Relaxed point defects in SnN4O12 (P21/c)

Each is one defect in a periodic cell, named by the atoms that it adds and removes. Nearby atoms may have rearranged, and its site needn't be the most stable one. Unless it was free, the lattice is the bulk crystal's, which may come from another functional.

One Sn vacancy (N32O96Sn7), relaxed in r2SCAN+rVV10:
135
Lattice="-5.5282 0 8.2136 -20.8987 0 8.1319 -11.0564 -13.4602 16.4272" pbc="T T T"
O -6.228 -1.404 3.807
Sn -4.397 -2.323 4.457
O -11.256 -0.484 5.183
O -3.705 -0.461 5.261
N -11.976 -0.556 6.267
O -4.92 -1.731 6.511
O -7.577 -2.828 7.105
O -9.105 -1.326 7.568
N -8.426 -2.239 7.91
Sn -7.096 -4.395 8.495
N -12.391 -3.405 8.58
O -11.328 -2.874 8.627
O -14.606 -0.114 9.023
O -16.145 -2.862 9.084
O -8.446 -2.769 9.081
O -6.35 -6.211 9.365
O -13.314 -3.219 9.483
O -19.353 -0.378 9.881
O -11.877 -0.233 10.173
O -9.594 -6.828 10.264
O -15.27 -5.048 10.538
O -7.624 -4.933 10.546
O -17.48 -1.099 10.736
N -18.752 -0.948 10.728
O -9.971 -1.064 10.851
N -11.228 -0.853 10.954
O -21.858 -0.36 11.138
O -17.93 -3.955 11.214
O -10.411 -3.876 11.248
O -11.958 -5.36 11.697
O -23.278 -2.57 11.831
O -19.332 -1.505 11.769
O -15.449 -2.544 11.864
N -18.872 -4.462 11.967
N -11.278 -4.447 12.038
Sn -17.521 -2.325 12.553
N -22.922 -3.364 12.78
N -15.15 -3.346 12.82
O -21.853 -3.876 12.851
O -14.103 -3.896 12.93
O -12.256 -8.196 12.98
O -18.963 -3.882 13.11
O -17.374 -6.564 13.231
O -11.318 -3.906 13.206
O -9.809 -6.591 13.368
O -23.866 -3.559 13.658
O -16.129 -3.517 13.673
N -17.302 -7.34 14.125
N -9.767 -7.383 14.247
O -14.655 -6.512 14.306
O -18.247 -1.615 14.51
N -25.177 -0.614 14.552
O -20.476 -5.691 14.885
O -12.734 -5.688 14.938
N -21.731 -5.901 15.064
N -13.996 -5.871 15.06
O -11.105 -10.309 15.251
O -17.875 -7.15 15.284
O -20.828 -2.869 15.313
O -25.953 -4.259 15.838
O -22.37 -1.397 15.823
O -18.286 -4.208 15.857
O -13.144 -10.466 16.03
N -12.05 -10.012 16.102
Sn -17.187 -8.994 16.145
O -14.501 -5.274 16.11
N -21.675 -2.309 16.137
O -22.188 -5.354 16.162
N -15.885 -11.165 16.714
O -23.112 -8.173 16.675
O -15.307 -8.071 16.681
Sn -20.306 -4.447 16.685
N -25.562 -3.487 16.788
O -24.46 -3.05 16.882
O -15.237 -12.109 17.018
O -11.663 -9.188 17.014
O -19.214 -9.096 16.953
O -12.247 -13.394 17.213
O -16.679 -10.543 17.549
O -19.539 -6.268 17.497
O -26.503 -3.219 17.651
N -23.567 -7.621 17.773
N -15.787 -7.498 17.755
O -17.033 -7.735 17.937
O -24.816 -7.841 17.963
O -22.874 -6.992 18.505
N -20.122 -6.139 18.662
N -27.82 -6.014 18.655
O -21.328 -9.885 19.162
O -20.032 -6.946 19.525
O -18.436 -9.603 19.648
O -13.859 -9.097 19.568
O -27.699 -6.748 19.576
O -26.183 -9.691 19.691
O -25.098 -5.354 19.82
O -23.364 -9.633 19.928
N -22.293 -10.141 20.007
Sn -19.903 -11.155 20.152
O -14.704 -11.014 20.197
N -13.955 -10.101 20.178
N -26.249 -8.981 20.628
O -18.068 -12.088 20.764
N -18.499 -9.069 20.815
O -21.955 -10.986 20.914
O -25.582 -8.13 21.107
O -28.155 -10.343 21.195
O -27.578 -9.196 21.522
O -19.425 -9.598 21.567
N -18.588 -12.63 21.838
O -19.84 -12.394 21.965
O -30.121 -8.55 22.278
O -22.184 -8.451 22.285
O -26.531 -12.508 22.36
O -27.949 -6.521 22.536
O -17.943 -13.268 22.605
O -24.25 -10.109 23.323
O -23.01 -13.197 23.551
O -31.163 -7.174 23.566
O -29.114 -10.663 23.769
O -21.415 -10.628 23.754
O -26.304 -10.182 24.087
N -25.18 -9.818 24.193
Sn -30.523 -9.073 24.36
N -29.12 -11.18 24.939
O -28.375 -12.03 25.31
O -30.035 -10.658 25.724
N -25.576 -12.805 26.348
O -24.935 -11.688 26.287
N -33.174 -12.812 26.374
O -33.331 -11.683 26.691
O -26.123 -13.001 27.518
O -33.213 -13.265 28.736
O -31.025 -12.344 28.653
N -31.894 -12.609 29.41
O -36.172 -13.268 31.845
